Relaxed structures: amorphous Zr37La31Al25Si7 oxide

A learned potential made each cell by melting and quenching, and DFT then relaxed it at 0 K.

A cell of the glass, with its volume free (Al9La11O62Si3Zr13), relaxed in r2SCAN+rVV10:
98
Lattice="11.0623 0 0 0 11.0623 0 0 0 11.0623" pbc="T T T"
O 3.326 1.672 0.047
O 6.278 4.023 0.145
O 7.846 9.673 0.243
O 10.579 0.006 0.415
Zr 1.456 1.22 0.592
O 7.202 1.548 0.764
Zr 5.131 2.408 0.824
O 0.757 3.477 0.832
O 3.359 6.521 0.926
O 1.827 10.276 0.851
La 3.597 8.889 1.057
Zr 1.619 5.681 1.443
La 5.43 5.816 1.425
Zr 0.053 9.276 1.488
O 4.035 3.911 1.608
O 5.524 10.017 1.941
O 10.567 5.684 2.04
Al 7.364 9.476 1.991
O 1.313 7.756 2.086
Al 7.87 1.439 2.338
O 9.218 9.364 2.453
O 1.707 1.632 2.611
O 6.813 7.864 2.592
O 9.596 1.252 2.669
O 5.185 1.753 2.726
La 10.961 3.116 3.021
O 8.145 5.522 3.07
O 1.825 4.781 3.155
O 7.434 10.985 3.208
Si 9.687 5.871 3.369
O 3.983 7.519 3.392
O 7.61 2.758 3.491
O 0.406 10.193 3.522
O 3.227 10.199 3.509
O 5.647 5.112 3.747
Zr 5.114 11.02 3.669
La 3.704 3.676 3.916
Al 7.214 4.415 4.022
Zr 9.536 10.713 3.957
O 9.949 7.271 4.204
Zr 5.732 7.538 4.219
Zr 1.845 0.551 4.393
La 2.025 8.32 4.384
O 10.097 4.745 4.506
O 5.743 9.423 4.94
O 3.639 1.377 4.954
O 0.606 1.985 5.15
Al 7.519 2.049 5.154
O 6.069 1.129 5.547
O 8.797 0.936 5.551
Si 9.19 7.739 5.589
O 9.154 9.355 5.56
O 7.281 3.752 5.697
O 7.624 7.248 5.683
O 2.639 5.088 5.781
O 5.164 6.48 6.029
O 1.588 10.37 6.017
La 0.427 5.058 6.366
O 2.935 7.872 6.497
Al 4.37 1.461 6.585
Al 3.572 6.232 6.691
La 7.126 10.303 6.663
O 10.027 7.116 6.819
Al 6.489 6.939 7.044
O 4.873 3.113 7.131
Al 6.446 3.892 7.252
La 0.271 1.186 7.462
O 4.786 0.001 7.569
O 2.73 1.52 7.569
O 6.745 5.495 7.915
O 6.186 8.411 7.882
O 0.3 3.563 7.992
La 2.698 9.552 7.98
O 1.15 6.655 8.15
O 7.499 3.114 8.388
O 3.545 5.68 8.412
O 0.086 9.7 8.62
Zr 10.506 7.616 8.881
O 9.428 0.914 8.993
La 3.222 3.08 9.049
O 8.628 8.493 8.968
O 7.094 10.93 9.05
Al 5.34 0.183 9.226
Si 2.345 6.418 9.265
O 10.084 5.723 9.592
O 5.476 1.818 9.79
Zr 7.772 1.852 9.838
O 1.006 1.966 9.784
O 2.658 7.909 9.781
Zr 6.676 8.768 9.869
Zr 11.004 3.822 10.036
La 7.832 5.221 9.952
Zr 9.573 10.22 9.981
O 4.835 9.804 10.075
O 1.736 5.245 10.271
O 9.159 3.264 10.547
O 6.425 7.023 10.684
O 10.551 8.381 10.839

A cell of the glass, with its volume free (Al9La11O62Si2Zr14), relaxed in r2SCAN+rVV10:
98
Lattice="10.9555 0 0 0 10.9555 0 0 0 10.9555" pbc="T T T"
O 6.017 1.931 0.006
O 7.423 4.164 0.278
O 6.236 7.173 0.304
Zr 7.253 9.245 0.303
Al 2.243 5.965 0.571
O 1.381 7.484 0.584
Al 10.702 4.454 0.728
O 9.374 5.651 1.027
Al 2.019 9.038 0.976
O 8.998 10.616 1.034
Zr 0.109 0.273 1.259
Zr 5.502 3.488 1.317
O 3.708 9.021 1.339
O 3.778 6.063 1.471
O 1.223 4.898 1.556
O 9.863 3.179 1.655
O 6.199 10.458 1.65
Al 5.386 6.705 1.833
O 1.282 1.84 1.951
La 10.121 7.796 1.973
O 7.803 8.295 2.089
O 0.836 9.568 2.203
O 3.808 0.54 2.27
O 7.123 2.629 2.407
Zr 8.21 4.435 2.426
O 6.221 5.206 2.361
O 3.872 3.164 2.458
Al 2.81 1.799 2.84
Zr 4.739 9.761 2.943
La 7.83 0.461 3.053
O 10.18 0.729 3.13
O 5.414 7.803 3.192
Zr 10.937 2.617 3.48
O 8.748 6.174 3.514
La 2.859 4.951 3.604
O 0.409 6.989 4.024
Zr 7.628 7.869 4.095
O 9.323 9.047 4.068
O 9.176 3.747 4.158
O 2.112 2.027 4.427
O 6.68 9.748 4.413
O 0.793 4.19 4.572
O 2.934 6.981 4.794
O 4.003 10.271 4.772
Zr 10.08 5.55 5.074
La 10.783 10.362 5.173
O 10.561 1.797 5.342
Si 1.421 7.237 5.282
O 6.857 1.269 5.413
O 3.999 3.935 5.46
O 6.419 7.074 5.552
Al 7.133 10.566 5.917
La 4.514 8.286 6.043
O 1.374 8.678 6.044
O 8.902 6.904 6.099
La 4.339 1.263 6.152
O 0.836 6.16 6.33
Zr 1.103 2.825 6.399
O 8.775 10.457 6.497
La 8.605 2.469 6.591
O 6.415 4.199 6.69
Si 4.787 4.531 6.727
O 10.076 4.353 6.774
O 5.887 10.118 7.039
O 2.246 1.305 7.11
O 4.651 6.075 7.196
Zr 7.219 6.192 7.225
O 10.762 1.986 7.837
O 1.672 4.051 7.921
Al 1.495 8.634 7.893
O 4.25 3.59 7.989
O 3.209 8.493 8.141
O 0.502 10.071 8.127
Zr 0.119 5.431 8.334
O 6.814 7.787 8.316
La 9.245 8.726 8.36
O 5.303 1.167 8.548
O 8.945 6.076 8.616
O 0.383 7.45 8.571
O 7.804 2.627 8.734
Al 6.168 10.554 8.717
Zr 1.041 0.942 8.95
O 6.428 5.299 9.108
Zr 5.921 3.155 9.201
Al 2.918 3.801 9.298
La 4.593 7.097 9.453
O 7.772 10.486 9.491
O 2.543 2.102 9.794
O 2.546 5.495 9.862
O 10.703 4.376 9.984
O 5.415 9.593 10.008
Zr 7.92 6.022 10.366
O 10.671 1.191 10.464
O 4.478 3.9 10.539
O 8.771 7.997 10.577
La 8.497 1.846 10.71
La 4.06 0.403 10.874
O 1.728 10.45 10.856

A cell of the glass, with its volume free (Al9La11O62Si3Zr13), relaxed in r2SCAN+rVV10:
98
Lattice="10.8922 0 0 0 10.8922 0 0 0 10.8922" pbc="T T T"
Zr 8.531 2.045 0.193
La 2.232 3.168 0.167
O 6.561 8.659 0.211
O 6.563 2.867 0.326
O 2.007 5.812 0.318
La 3.959 7.604 0.791
O 9.687 0.365 0.872
O 7.098 0.418 1.043
O 1.628 1.207 1.114
O 5.745 6.105 1.361
Zr 5.477 4.018 1.629
O 1.414 8.979 1.585
Zr 8.063 9.507 1.612
Zr 2.771 10.549 1.621
La 9.505 4.948 1.688
O 4.46 0.918 1.772
O 0.811 3.948 2.012
O 8.72 2.719 2.115
O 0.151 6.707 2.141
O 3.636 3.761 2.213
Al 1.604 5.566 2.199
Al 6.101 0.866 2.434
O 7.607 7.637 2.523
La 10.824 1.66 2.668
O 2.996 6.571 2.663
O 4.163 9.161 2.664
Si 6.504 6.495 2.788
Al 0.363 8.314 2.865
O 9.757 9.308 2.892
O 7.106 4.99 3.009
O 6.003 2.501 3.086
O 6.897 10.378 3.308
O 2.133 0.377 3.57
La 3.546 2.267 3.906
O 5.381 6.963 3.875
O 9.855 4.422 4.045
O 1.535 5.297 4.159
Zr 5.423 9.164 4.255
O 1.247 8.212 4.436
O 9.437 1.413 4.594
La 7.864 3.236 4.584
Zr 3.322 6.522 4.632
O 4.634 0.147 4.797
Si 0.36 4.395 4.867
O 0.866 2.82 5.012
O 4.11 4.65 5.124
Zr 2.211 9.98 5.13
La 8.842 10.046 5.093
O 6.98 8.538 5.428
O 3.808 8.492 5.489
O 0.454 10.847 5.597
O 5.764 2.726 5.806
Al 10.691 1.658 5.992
O 9.561 7.779 5.962
O 7.049 0.473 6.3
Si 4.634 3.731 6.332
O 0.049 5.077 6.309
O 7.213 5.727 6.345
Al 7.912 7.342 6.31
O 2.474 6.52 6.534
Zr 0.51 7.129 6.541
O 3.491 2.584 6.719
Zr 5.044 0.735 6.785
O 9.386 2.688 6.829
O 3.09 10.759 6.844
O 1.371 8.985 7.103
O 9.537 10.846 7.257
O 0.838 1.38 7.571
Al 0.405 10.492 7.594
O 5.049 4.557 7.667
Al 6.197 6.15 7.732
Zr 3.563 8.76 7.728
Zr 8.126 1.351 7.764
O 4.795 7.162 7.847
Al 2.331 2.149 8.077
O 7.579 7.618 8.064
O 5.131 10.024 8.108
O 5.999 1.772 8.391
O 0.389 6.526 8.447
La 10.135 4.319 8.601
O 1.633 3.691 8.714
La 2.923 5.658 8.727
O 8.063 3.088 9.13
O 0.244 9.992 9.312
O 3.383 1.655 9.385
Zr 6.053 3.614 9.375
O 6.669 5.597 9.376
O 2.741 7.864 9.372
O 8.385 0.471 9.583
Zr 7.701 7.345 10.016
La 5.324 0.19 10.233
Al 9.74 10.416 10.207
O 9.255 6.152 10.477
La 0.515 7.704 10.489
O 4.51 4.242 10.568
O 10.159 3.208 10.733
O 9.139 8.834 10.776
O 3.64 9.795 10.882

A cell of the glass, with its volume free (Al10La12O65Si2Zr14), relaxed in r2SCAN+rVV10:
103
Lattice="11.1035 0 0 0 11.1035 0 0 0 11.1035" pbc="T T T"
O 8.866 0.923 0.036
Zr 5.267 3.096 0.154
O 5.479 5.238 0.277
Zr 9.237 9.627 0.324
Al 1.517 6.776 0.432
O 10.929 6.29 0.531
O 1.927 8.434 0.697
O 1.441 3.356 0.771
Zr 8.533 2.705 0.976
Zr 7.125 6.186 1.09
O 8.05 7.918 1.491
O 4.058 3.485 1.739
O 6.147 9.866 1.679
O 10.352 2.348 1.803
O 6.622 2.837 1.758
O 8.365 4.799 1.756
Zr 4.05 5.642 1.847
O 1.252 0.586 2.073
O 1.968 5.937 2.071
La 10.718 4.84 2.229
O 9.122 10.218 2.301
O 4.257 7.59 2.534
La 2.669 9.452 2.568
La 5.869 0.819 2.667
O 6.057 5.865 2.805
La 2.208 2.561 2.935
Zr 10.621 0.48 3.073
O 8.428 1.636 3.156
Zr 7.661 8.961 3.237
O 0.418 9.524 3.395
O 3.638 0.702 3.595
O 0.254 6.85 3.654
La 7.235 4.068 3.894
O 3.657 5.264 3.887
Al 1.879 5.997 3.904
O 0.171 2.018 4.348
O 1.11 4.412 4.348
Si 10.923 8.281 4.287
O 6.975 10.535 4.345
O 9.442 4.748 4.363
O 9.267 8.208 4.366
Zr 4.797 6.922 4.566
O 2.646 7.428 4.623
O 6.698 7.859 4.739
O 6.257 2.114 4.755
Zr 8.286 0.944 5.033
Al 10.642 3.578 5.019
O 4.157 9.426 4.966
O 9.932 10.999 5.094
Al 3.574 11.073 5.167
O 6.152 5.273 5.649
O 0.381 8.38 5.798
O 9.015 2.675 5.877
O 2.085 10.582 5.913
La 8.538 6.643 6.185
Zr 2.49 8.542 6.333
Al 5.885 1.666 6.37
O 4.528 0.609 6.453
O 4.474 7.488 6.581
La 5.987 9.473 6.637
O 10.95 3.999 6.72
O 7.246 0.595 6.824
La 0.291 0.317 6.995
Al 5.37 4.531 7.058
O 2.03 2.21 7.246
O 3.655 4.782 7.217
O 1.779 6.75 7.35
Zr 1.784 4.128 7.372
Al 9.557 3.208 7.477
O 5.772 2.874 7.57
O 7.572 8.019 7.749
O 10.297 6.636 7.98
O 8.62 4.528 8.111
Si 0.554 7.499 8.148
O 0.55 9.14 8.131
O 9.866 1.763 8.426
O 3.149 8.987 8.385
O 5.939 5.409 8.458
La 3.672 0.999 8.746
O 5.589 10.655 8.823
La 4.067 6.794 8.875
O 1.539 0.349 9.234
La 7.52 0.992 9.183
Al 7.286 4.668 9.231
O 1.139 4.346 9.261
Al 7.642 8.031 9.523
O 1.056 7.312 9.725
Zr 10.01 5.839 9.938
O 3.616 3.085 10.001
Zr 1.701 9.51 9.989
O 7.676 9.845 10.129
O 7.131 3.219 10.228
O 7.909 6.033 10.185
O 5.922 7.954 10.203
O 9.344 7.959 10.172
Al 2.303 4.114 10.579
La 0.137 1.681 10.704
O 9.75 3.93 10.779
Zr 5.489 9.912 10.799
O 2.904 5.756 10.926
O 3.515 10.229 10.853
O 11.028 10.237 10.913
O 5.561 1.058 11.039

A cell of the glass, with its volume free (Al9La11O62Si3Zr13), relaxed in r2SCAN+rVV10:
98
Lattice="10.9736 0 0 0 10.9736 0 0 0 10.9736" pbc="T T T"
Zr 1.757 1.637 0.037
O 3.019 6.353 0.049
O 9.867 4.002 0.073
O 1.938 3.77 0.39
O 7.417 6.533 0.386
O 1.1 10.691 0.499
O 4.165 10.22 0.618
O 7.709 2.785 0.746
Zr 9.266 7.452 0.851
O 9.052 0.417 1.077
Zr 3.999 3.643 1.129
O 5.875 4.661 1.193
O 8.004 8.954 1.345
O 0.083 1.994 1.361
O 4.98 7.572 1.425
O 6.491 0.713 1.493
O 2.982 1.842 1.601
Al 6.218 6.312 1.71
Al 3.309 6.747 1.727
La 0.202 4.489 2.005
O 2.574 8.478 1.955
Zr 10.852 0.078 2.106
Al 7.725 10.514 2.136
O 10.828 8.683 2.299
O 9.28 6.03 2.351
Zr 4.653 9.52 2.402
Zr 6.781 2.748 2.535
O 1.528 6.408 2.517
O 3.817 5.29 2.595
O 4.843 2.841 2.818
Si 1.255 7.955 2.795
O 6.424 9.8 3.25
O 6.51 6.497 3.405
O 9.118 10.566 3.558
O 0.852 0.427 3.728
O 7.656 4.139 3.754
O 3.632 10.554 3.933
La 2.866 1.796 3.961
O 0.93 3.508 4.038
O 7.348 1.614 4.072
O 4.29 8.096 4.143
Zr 8.372 6.025 4.17
O 1.426 8.52 4.321
Zr 10.039 8.826 4.538
Zr 4.578 5.48 4.563
O 10.44 6.847 4.555
Al 3.026 9.146 4.8
Al 8.585 0.714 4.882
O 8.269 7.998 4.948
O 4.575 3.582 5.368
La 6.296 8.867 5.428
O 3.09 6.025 5.603
O 9.589 1.875 5.788
Zr 0.229 3.133 5.802
La 7 3.304 5.939
O 6.193 5.841 5.862
O 8.852 5.048 6.018
O 7.715 10.762 6.053
La 1.121 6.804 6.319
O 10.537 9.374 6.316
O 1.774 1.97 6.369
O 2.863 9.207 6.522
O 0.597 4.612 7.043
O 5.137 7.555 7.207
O 5.97 1.618 7.257
Si 8.924 5.681 7.523
Si 5.927 6.085 7.553
La 3.942 2.81 7.689
O 10.04 6.847 7.696
La 0.673 0.246 7.756
Al 3.654 8.293 7.766
O 5.845 4.41 7.851
Zr 7.358 0.353 8.049
O 7.515 6.449 7.98
O 7.288 9.275 8.093
Zr 9.42 8.865 8.208
O 2.562 7.068 8.45
O 9.392 10.95 8.364
O 9.094 4.471 8.562
O 0.416 9.21 8.81
O 2.998 4.384 8.954
O 3.964 9.227 9.181
O 5.297 6.292 9.265
O 2.947 0.913 9.39
Al 3.565 5.941 9.431
O 7.795 1.826 9.534
O 0.25 2.047 9.536
La 0.489 4.769 9.468
O 5.959 0.079 9.747
O 8.854 8.223 9.956
Al 4.215 10.773 9.95
La 7.128 4.468 10.077
La 6.446 8.422 10.138
La 1.722 8.511 10.497
O 5.144 2.655 10.649
Al 6.498 1.467 10.838
Zr 9.504 2.041 10.796
O 0.051 6.786 10.966

A cell of the glass, with its volume free (Al9La11O62Si2Zr14), relaxed in r2SCAN+rVV10:
98
Lattice="10.9666 0 0 0 10.9666 0 0 0 10.9666" pbc="T T T"
O 6.617 1.49 0.219
Al 0.84 7.986 0.183
O 6.973 5.764 0.326
O 4.611 7.003 0.348
Zr 4.814 0.493 0.464
O 8.653 3.568 0.625
Si 9.805 2.37 0.65
O 0.326 3.022 0.71
Zr 5.003 5.019 0.795
O 2.262 8.731 0.997
O 10.826 6.875 1.16
O 2.811 0.6 1.258
O 3.512 3.399 1.257
La 1.557 4.992 1.377
O 0.221 10.323 1.403
O 5.175 9.643 1.527
O 7.959 8.063 1.731
O 9.46 1.49 1.992
La 8.7 5.898 1.974
Zr 3.802 7.819 2.046
O 4.959 1.184 2.431
O 6.089 4.313 2.376
O 3.838 5.654 2.37
La 7.213 2.224 2.527
La 9.159 9.877 2.498
Zr 1.804 10.274 2.562
Zr 3.181 2.331 2.878
O 2.097 7.14 3.055
O 7.219 10.945 3.177
O 1.546 3.793 3.328
Al 5.387 10.555 3.406
O 8.954 3.954 3.488
O 1.727 1.035 3.594
O 5.254 7.33 3.573
O 3.596 9.493 3.572
Zr 5.218 5.277 3.968
La 10.69 2.317 4.131
O 7.321 6.021 4.102
O 0.436 9.344 4.061
Al 1.099 7.727 4.3
O 4.123 3.369 4.412
Al 6.833 7.729 4.589
O 8.472 8.43 4.742
O 5.955 9.338 4.698
O 10.83 6.591 4.772
O 9.74 0.241 4.916
O 5.193 0.756 4.878
O 7.255 2.405 5.119
Zr 8.134 4.339 5.267
Zr 4.164 8.262 5.318
La 1.802 4.875 5.513
O 3.866 6.004 5.453
Al 10.882 10.099 5.636
Al 9.584 7.442 5.688
O 2.131 7.945 5.703
La 7.491 10.963 5.694
O 6.048 4.458 5.809
Zr 5.197 2.377 5.992
O 1.259 2.718 5.975
O 9.731 3.537 6.087
O 5.938 7.273 6.159
O 8.742 6.148 6.513
O 10.329 8.722 6.74
O 1.141 10.753 6.666
O 3.552 1.311 6.926
Al 1.809 1.393 6.955
O 4.114 9.276 7.057
Zr 5.095 5.691 7.223
O 6.145 1.022 7.599
O 4.306 3.758 7.613
O 1.159 5.179 7.886
La 1.894 8.595 7.942
O 8.701 10.914 7.877
La 10.413 3.305 8.237
Al 8.29 6.274 8.174
O 3.438 6.474 8.221
Zr 4.387 10.935 8.209
O 6.694 5.593 8.447
O 1.229 1.884 8.544
O 7.952 2.704 8.738
O 8.2 7.861 8.839
Zr 9.426 9.38 8.889
Si 2.226 5.674 9.004
O 9.155 5.158 9.203
O 2.782 10.221 9.22
Al 3.992 3.239 9.295
Zr 7.491 0.82 9.392
O 3.95 1.548 9.77
O 0.237 9.087 9.827
O 5.725 10.415 9.757
Zr 7.477 4.202 9.95
O 2.805 4.457 9.92
O 1.59 6.773 10.021
O 5.43 3.856 10.128
O 9.735 1.49 10.242
La 1.26 0.604 10.426
O 8.352 10.072 10.405
La 6.628 8.287 10.87
